Relaxed structures from a DFT study of the etch step (*O)3Si(CH3) + O(g) → (*O)3Si(CH2•) + OH(g) (O• taking H) on α-cristobalite SiO2(101) with 4.9 single silanols per nm²

They can include metastable forms and reference structures, such as a clean host or a free molecule. Learned potentials proposed many of the starting structures, and made any amorphous part.

A slab (CH18O64Si32, net moment 2 μB), relaxed in r2SCAN+rVV10 with the first 40 atoms held:
115
Lattice="12.8567 0 0 -2.0524 12.6918 0 0 0 25" pbc="T T F"
H 7.08 2.814 6
H 3.353 5.987 6
H -0.375 9.16 6
H 8.755 12.333 6
H 1.73 0.184 6.474
H 10.859 3.357 6.474
H 7.132 6.53 6.474
H 3.405 9.703 6.474
O 5.86 1.102 7.332
O 2.133 4.275 7.332
O 11.262 7.448 7.332
O 7.535 10.621 7.332
Si 6.589 2.542 7.355
Si 2.862 5.715 7.355
Si -0.866 8.888 7.355
Si 8.264 12.061 7.355
Si 2.254 0.295 7.843
O 9.267 0.518 7.774
Si 11.383 3.467 7.843
O 5.539 3.691 7.774
Si 7.656 6.64 7.843
O 1.812 6.864 7.774
Si 3.929 9.813 7.843
O 10.941 10.037 7.774
O 0 2.816 7.898
O 9.129 5.989 7.898
O 5.402 9.162 7.898
O 1.675 12.335 7.898
Si 5.232 0.017 8.345
O 2.383 1.84 8.29
Si 1.505 3.19 8.345
O 11.512 5.013 8.29
Si 10.634 6.363 8.345
O 7.785 8.186 8.29
Si 6.907 9.536 8.345
O 4.058 11.358 8.29
O 7.806 2.577 8.414
O 4.078 5.75 8.414
O 0.351 8.923 8.414
O 9.481 12.096 8.414
Si 9.108 1.721 8.848
O 10.408 2.678 8.862
Si 5.378 4.891 8.854
O 6.679 5.848 8.863
Si 1.649 8.066 8.854
O 2.954 9.018 8.865
Si 10.777 11.238 8.85
O -0.774 12.189 8.865
O 5.265 0.63 9.836
O 1.536 3.833 9.823
O 10.668 7.013 9.818
O 6.91 10.162 9.834
O 8.939 1.15 10.348
O 5.192 4.307 10.35
O 10.544 10.668 10.343
O 1.437 7.509 10.357
O 0.117 2.138 11.232
O 9.182 5.36 11.207
Si 4.607 0.389 11.286
Si 0.877 3.568 11.266
Si 9.987 6.764 11.253
O 5.469 8.533 11.309
Si 6.265 9.945 11.295
O 1.746 11.675 11.274
O 3.59 1.606 11.598
O -0.158 4.76 11.605
O 8.978 7.974 11.592
O 5.276 11.17 11.647
Si 9.426 1.391 11.873
Si 5.67 4.518 11.884
Si 1.919 7.683 11.893
Si 11.058 10.849 11.866
O -0.33 10.204 12.022
O 10.888 0.763 12.134
O 7.147 3.916 12.129
O 3.39 7.061 12.093
O 9.556 2.962 12.226
O 5.777 6.086 12.251
O 2.034 9.238 12.329
O -1.656 12.408 12.267
O 5.753 0.407 12.426
Si 12.442 1.108 12.373
O 2.039 3.594 12.392
Si 8.69 4.317 12.352
O 11.143 6.754 12.384
Si 4.926 7.451 12.392
O 7.444 9.958 12.404
Si 1.19 10.617 12.369
Si 3.359 2.726 12.745
Si -0.397 5.887 12.745
O 8.358 0.656 12.83
O 4.627 3.726 12.837
O 0.874 6.882 12.838
Si 8.754 9.08 12.756
O 10.03 10.072 12.844
Si 5.067 12.299 12.807
O -0.181 1.797 13.834
O 8.917 5.01 13.812
O 1.342 11.329 13.825
O 5.042 8.059 13.893
H 0.727 1.763 14.166
O 3.015 1.989 14.159
H 9.821 4.967 14.153
O -0.754 5.167 14.162
O 8.425 8.346 14.169
H 3.361 1.096 14.276
H -0.391 4.288 14.316
H 8.721 7.434 14.276
H 5.929 8.178 14.253
H 4.294 10.611 14.355
H 1.736 10.789 14.527
C 4.903 11.517 14.467
H 5.87 11.212 14.87
H 4.424 12.19 15.181
O 2.949 9.774 15.693

A slab (CH18O64Si32, net moment 2 μB), relaxed in r2SCAN+rVV10 with the first 40 atoms held:
115
Lattice="12.8567 0 0 -2.0524 12.6918 0 0 0 25" pbc="T T F"
H 7.08 2.814 6
H 3.353 5.987 6
H -0.375 9.16 6
H 8.755 12.333 6
H 1.73 0.184 6.474
H 10.859 3.357 6.474
H 7.132 6.53 6.474
H 3.405 9.703 6.474
O 5.86 1.102 7.332
O 2.133 4.275 7.332
O 11.262 7.448 7.332
O 7.535 10.621 7.332
Si 6.589 2.542 7.355
Si 2.862 5.715 7.355
Si -0.866 8.888 7.355
Si 8.264 12.061 7.355
Si 2.254 0.295 7.843
O 9.267 0.518 7.774
Si 11.383 3.467 7.843
O 5.539 3.691 7.774
Si 7.656 6.64 7.843
O 1.812 6.864 7.774
Si 3.929 9.813 7.843
O 10.941 10.037 7.774
O 0 2.816 7.898
O 9.129 5.989 7.898
O 5.402 9.162 7.898
O 1.675 12.335 7.898
Si 5.232 0.017 8.345
O 2.383 1.84 8.29
Si 1.505 3.19 8.345
O 11.512 5.013 8.29
Si 10.634 6.363 8.345
O 7.785 8.186 8.29
Si 6.907 9.536 8.345
O 4.058 11.358 8.29
O 7.806 2.577 8.414
O 4.078 5.75 8.414
O 0.351 8.923 8.414
O 9.481 12.096 8.414
Si 9.108 1.721 8.849
O 10.408 2.678 8.862
Si 5.378 4.891 8.854
O 6.679 5.848 8.863
Si 1.649 8.066 8.854
O 2.954 9.019 8.865
Si 10.776 11.238 8.85
O -0.774 12.189 8.865
O 5.265 0.63 9.836
O 1.536 3.833 9.823
O 10.667 7.013 9.818
O 6.909 10.163 9.833
O 8.939 1.15 10.348
O 5.192 4.305 10.349
O 10.543 10.668 10.343
O 1.44 7.511 10.358
O 0.118 2.138 11.233
O 9.183 5.359 11.207
Si 4.608 0.389 11.286
Si 0.878 3.568 11.266
Si 9.987 6.764 11.253
O 5.471 8.531 11.307
Si 6.264 9.944 11.295
O 1.747 11.675 11.274
O 3.589 1.605 11.598
O -0.157 4.76 11.606
O 8.977 7.973 11.593
O 5.274 11.168 11.649
Si 9.427 1.39 11.873
Si 5.671 4.516 11.884
Si 1.92 7.684 11.895
Si 11.058 10.848 11.866
O -0.33 10.204 12.02
O 10.89 0.762 12.133
O 7.148 3.914 12.128
O 3.392 7.064 12.097
O 9.557 2.961 12.227
O 5.778 6.084 12.248
O 2.034 9.239 12.333
O -1.655 12.407 12.267
O 5.754 0.408 12.426
Si 12.443 1.107 12.373
O 2.04 3.595 12.392
Si 8.691 4.316 12.352
O 11.144 6.755 12.384
Si 4.929 7.45 12.393
O 7.445 9.959 12.402
Si 1.189 10.618 12.368
Si 3.36 2.726 12.745
Si -0.397 5.887 12.745
O 8.36 0.653 12.83
O 4.628 3.724 12.837
O 0.875 6.883 12.838
Si 8.753 9.08 12.755
O 10.03 10.07 12.844
Si 5.068 12.298 12.807
O -0.181 1.795 13.834
O 8.916 5.009 13.813
O 1.337 11.334 13.824
O 5.053 8.057 13.893
H 0.728 1.765 14.164
O 3.015 1.987 14.158
H 9.821 4.966 14.153
O -0.755 5.169 14.163
H 5.943 8.174 14.248
O 8.422 8.347 14.169
H 3.355 1.092 14.272
H -0.389 4.291 14.319
H 8.721 7.437 14.277
H 4.222 10.66 14.366
H 1.725 10.791 14.528
C 4.9 11.518 14.467
H 5.855 11.14 14.833
H 4.493 12.215 15.202
O 2.934 9.759 15.687

A slab (CH17O63Si32, net moment 1 μB), relaxed in r2SCAN+rVV10 with the first 40 atoms held:
113
Lattice="12.8567 0 0 -2.0524 12.6918 0 0 0 25" pbc="T T F"
H 7.08 2.814 6
H 3.353 5.987 6
H -0.375 9.16 6
H 8.755 12.333 6
H 1.73 0.184 6.474
H 10.859 3.357 6.474
H 7.132 6.53 6.474
H 3.405 9.703 6.474
O 5.86 1.102 7.332
O 2.133 4.275 7.332
O 11.262 7.448 7.332
O 7.535 10.621 7.332
Si 6.589 2.542 7.355
Si 2.862 5.715 7.355
Si -0.866 8.888 7.355
Si 8.264 12.061 7.355
Si 2.254 0.294 7.843
O 9.266 0.518 7.774
Si 11.383 3.467 7.843
O 5.539 3.691 7.774
Si 7.656 6.64 7.843
O 1.812 6.864 7.774
Si 3.929 9.813 7.843
O 10.942 10.037 7.774
O 0 2.816 7.898
O 9.129 5.989 7.898
O 5.402 9.162 7.898
O 1.675 12.335 7.898
Si 5.232 0.017 8.345
O 2.383 1.84 8.29
Si 1.505 3.19 8.345
O 11.512 5.013 8.29
Si 10.634 6.363 8.345
O 7.785 8.186 8.29
Si 6.907 9.536 8.345
O 4.058 11.358 8.29
O 7.806 2.577 8.414
O 4.078 5.75 8.414
O 0.351 8.923 8.414
O 9.48 12.096 8.414
Si 10.775 11.238 8.849
Si 9.108 1.721 8.85
O 10.408 2.678 8.862
Si 5.378 4.891 8.853
O 6.679 5.848 8.863
Si 1.649 8.065 8.855
O 2.952 9.02 8.865
O -0.773 12.188 8.866
O 5.259 0.629 9.838
O 1.537 3.835 9.822
O 10.672 7.016 9.817
O 6.903 10.17 9.831
O 5.195 4.301 10.346
O 10.536 10.664 10.339
O 8.942 1.152 10.351
O 1.449 7.505 10.359
O 0.133 2.133 11.234
O 9.191 5.358 11.202
Si 4.623 0.403 11.299
Si 0.881 3.568 11.266
Si 9.99 6.765 11.25
O 5.463 8.545 11.305
Si 6.26 9.956 11.295
O 1.765 11.687 11.314
O 3.603 1.619 11.613
O -0.161 4.753 11.607
O 8.979 7.972 11.588
O 5.27 11.178 11.655
Si 9.434 1.391 11.876
Si 5.681 4.525 11.876
Si 1.927 7.68 11.897
Si 11.054 10.84 11.86
O -0.334 10.188 12.005
O 10.899 0.766 12.131
O 7.155 3.917 12.123
O 3.4 7.069 12.113
O 9.565 2.963 12.227
O 5.793 6.095 12.222
Si 8.698 4.317 12.348
O 2.024 9.236 12.333
O -1.651 12.397 12.263
O 5.778 0.433 12.426
Si 12.453 1.102 12.373
O 2.043 3.606 12.391
O 11.148 6.757 12.382
Si 4.94 7.457 12.393
O 7.449 9.962 12.392
Si 1.18 10.612 12.367
Si 3.368 2.748 12.749
Si -0.396 5.885 12.743
O 8.373 0.657 12.839
O 4.636 3.747 12.838
O 0.88 6.875 12.836
Si 8.75 9.078 12.751
O 10.033 10.063 12.845
Si 5.08 12.303 12.823
O -0.163 1.784 13.835
O 8.921 5.016 13.807
O 1.305 11.341 13.823
O 5.094 8.046 13.896
H 9.825 4.973 14.149
H 0.75 1.763 14.155
O 3.017 2.032 14.172
O -0.758 5.172 14.163
H 5.992 8.192 14.218
O 8.418 8.337 14.16
H -0.383 4.3 14.329
H 8.698 7.42 14.255
H 3.452 1.191 14.351
C 4.928 11.535 14.463
H 4.455 10.568 14.601
H 1.161 10.799 14.602
H 5.318 11.995 15.364

A slab (CH17O63Si32, net moment 1 μB), relaxed in r2SCAN+rVV10 with the first 40 atoms held:
113
Lattice="12.8567 0 0 -2.0524 12.6918 0 0 0 25" pbc="T T F"
H 7.08 2.814 6
H 3.353 5.987 6
H -0.375 9.16 6
H 8.755 12.333 6
H 1.73 0.184 6.474
H 10.859 3.357 6.474
H 7.132 6.53 6.474
H 3.405 9.703 6.474
O 5.86 1.102 7.332
O 2.133 4.275 7.332
O 11.262 7.448 7.332
O 7.535 10.621 7.332
Si 6.589 2.542 7.355
Si 2.862 5.715 7.355
Si -0.866 8.888 7.355
Si 8.264 12.061 7.355
Si 2.254 0.295 7.843
O 9.267 0.518 7.774
Si 11.383 3.467 7.843
O 5.539 3.691 7.774
Si 7.656 6.64 7.843
O 1.812 6.864 7.774
Si 3.929 9.813 7.843
O 10.941 10.037 7.774
O 0 2.816 7.898
O 9.129 5.989 7.898
O 5.402 9.162 7.898
O 1.675 12.335 7.898
Si 5.232 0.017 8.345
O 2.383 1.84 8.29
Si 1.505 3.19 8.345
O 11.512 5.013 8.29
Si 10.634 6.363 8.345
O 7.785 8.186 8.29
Si 6.907 9.536 8.345
O 4.058 11.358 8.29
O 7.806 2.577 8.414
O 4.078 5.75 8.414
O 0.351 8.923 8.414
O 9.481 12.096 8.414
Si 9.108 1.721 8.85
Si 10.776 11.238 8.849
O 10.408 2.678 8.862
Si 5.378 4.891 8.853
O 6.679 5.848 8.863
Si 1.649 8.065 8.854
O 2.952 9.02 8.865
O -0.773 12.187 8.866
O 5.259 0.627 9.838
O 1.538 3.834 9.822
O 10.672 7.016 9.817
O 6.904 10.167 9.832
O 5.194 4.301 10.346
O 10.537 10.665 10.339
O 8.941 1.153 10.35
O 1.446 7.505 10.358
O 0.135 2.129 11.231
O 9.19 5.357 11.2
Si 4.623 0.399 11.299
Si 0.883 3.565 11.265
Si 9.99 6.763 11.25
O 5.463 8.543 11.308
Si 6.261 9.953 11.296
O 1.764 11.683 11.31
O 3.603 1.614 11.614
O -0.161 4.749 11.606
O 8.978 7.969 11.589
O 5.272 11.178 11.652
Si 9.433 1.392 11.875
Si 5.679 4.524 11.876
Si 1.924 7.676 11.896
Si 11.053 10.84 11.861
O -0.335 10.187 12.005
O 10.899 0.765 12.128
O 7.154 3.916 12.122
O 3.398 7.064 12.107
O 9.564 2.963 12.229
O 5.791 6.094 12.226
Si 8.696 4.317 12.348
O 2.022 9.232 12.334
O -1.652 12.397 12.267
O 5.776 0.425 12.428
Si 12.453 1.102 12.371
O 2.044 3.602 12.392
O 11.148 6.753 12.381
Si 4.936 7.455 12.394
O 7.449 9.959 12.395
Si 1.181 10.609 12.365
Si -0.397 5.88 12.743
O 8.374 0.656 12.839
Si 3.369 2.744 12.75
O 4.635 3.744 12.837
O 0.879 6.87 12.836
Si 8.751 9.075 12.752
O 10.033 10.062 12.845
Si 5.081 12.301 12.822
O -0.167 1.788 13.832
O 8.918 5.019 13.805
O 1.308 11.339 13.822
O 5.078 8.043 13.898
H 9.822 4.976 14.149
H 0.744 1.765 14.157
O 3.02 2.026 14.173
O -0.757 5.165 14.162
H 8.688 7.411 14.249
H 5.97 8.208 14.223
O 8.425 8.335 14.163
H 3.445 1.179 14.344
H -0.394 4.287 14.319
C 4.939 11.531 14.463
H 4.373 10.619 14.619
H 1.183 10.794 14.601
H 5.44 11.924 15.34
